Computed properties of CsKAgAs (Ama2)

CsKAgAs was modelled from Cs2AgAs (Cmcm; itself a constructed crystal) by replacing 50% of the Cs by K in an ordered pattern.

The geometry is from r2SCAN (our DFT code, 500 eV cutoff) under symmetry constraints. Values from the hybrid HSE06 (our DFT code) and PBEsol (our DFT code) follow a separate relaxation.

Computing times, on virtual CPUs of a shared AMD EPYC server
Method | k-points | One run
r2SCAN (our DFT code) | 4×4×4 | 66 s on 1 CPU
PBEsol (our DFT code) | 4×4×4 | 35 s on 1 CPU
r2SCAN+SOC (our DFT code) | 4×4×4 | 2.9 min on 2 CPUs
DD-RSH-CAM (VASP) | 2×2×2 | not given
HSE06 (our DFT code) | 3×3×3 | 46 s on 2 CPUs
One run is the wall time to compute the 8-atom cell from scratch, at fixed geometry with those k-points, plus any analysis of its bands, orbitals and charges, which differs between methods. One run of DD-RSH-CAM (VASP) leaves out the run for its permittivity. Semilocal runs correct the energies, forces and stresses of HSE06 (our DFT code) for a coarse k-mesh, and a single run's time leaves them out.

The HSE06 k-mesh is coarse, which can put its gap about 0.05 eV off.

Band gap (eV): r2SCAN gives 1.43, HSE06 gives 1.62, PBEsol gives 1.14
Formation energy (eV/atom): r2SCAN gives −0.469, HSE06 gives −0.410, PBEsol gives −0.353
Volume per atom (Å³): r2SCAN gives 33.85, HSE06 gives 34.53, PBEsol gives 32.45
Mean static permittivity: r2SCAN gives 11.9
Bulk modulus (GPa): HSE06 gives 18, PBEsol gives 20

At 0 K, r2SCAN finds no imaginary vibration at the zone centre. Its r2SCAN energy of mixing from Cs2AgAs and K2AgAs in the Cmcm structure is +26 meV/atom.

The crystal is orthorhombic (Ama2). Its primitive cell in JSON:
{"lattice_angstrom": [[1.8729, -6.4111, 0.0], [6.6775, 0.1409, 0.0], [0.0, 0.0, 6.2869]], "species": ["As", "As", "Ag", "Ag", "Cs", "Cs", "K", "K"], "fractional": [[0.2505, 0.7597, 0.25], [0.7597, 0.2505, 0.75], [0.9955, 0.9955, 0.0], [0.9955, 0.9955, 0.5], [0.8134, 0.5255, 0.25], [0.5255, 0.8134, 0.75], [0.1815, 0.4786, 0.75], [0.4786, 0.1815, 0.25]]}